Relaxed point defects in Ca3Ir4Si4 (I-43m)

Each is one defect in a periodic cell, named by the atoms that it adds and removes. Nearby atoms may have rearranged, and its site needn't be the most stable one. Unless it was free, the lattice is the bulk crystal's, which may come from another functional.

One interstitial H atom (Ca12HIr16Si16), relaxed in r2SCAN with the lattice free:
45
Lattice="-7.44 -0.0126 7.41 0.0192 7.4166 7.4166 0 7.4226 -7.4226" pbc="T T T"
Si -2.36 9.768 -2.36
H -3.439 5.78 -1.665
Si -1.284 6.07 -1.374
Ir -1.027 8.452 -1.046
Ca -0.012 11.147 -0.065
Ca -3.721 7.537 0.093
Ir -1.027 6.399 1.008
Ir -6.426 8.463 1.018
Ir -1.023 13.819 1.014
Si -6.082 6.055 1.336
Si -1.375 1.375 1.353
Si -1.341 8.809 1.364
Si -2.36 5.085 2.324
Si -5.065 9.761 2.316
Si -2.354 12.51 2.323
Ir -2.712 2.682 2.66
Ir -4.753 4.754 2.665
Ir -2.689 10.123 2.678
Ir -4.754 12.169 2.666
Ca -0.033 3.622 3.6
Ca -7.433 7.396 3.682
Ca -3.714 7.42 3.745
Ca -0.012 7.38 3.702
Ca 0.013 11.108 3.663
Ir -4.753 2.687 4.732
Ir -2.67 4.741 4.719
Ir -4.754 10.111 4.724
Ir -2.675 12.178 4.733
Si -5.08 5.068 5.046
Si -5.235 12.442 4.997
Si -2.354 9.768 5.065
Si -6.082 1.358 6.033
Si -6.071 8.784 6.04
Si -1.376 6.074 6.052
Ir -6.368 6.399 6.377
Ir -1.023 8.459 6.374
Ir -6.401 13.819 6.374
Ca -7.433 3.704 7.374
Ca -3.714 3.767 7.397
Ca -3.71 7.467 7.444
Ca -3.747 11.15 7.405
Ir -6.408 8.462 8.44
Si -6.071 6.063 8.762
Si -5.075 9.773 9.751
Ca -3.747 7.427 11.127
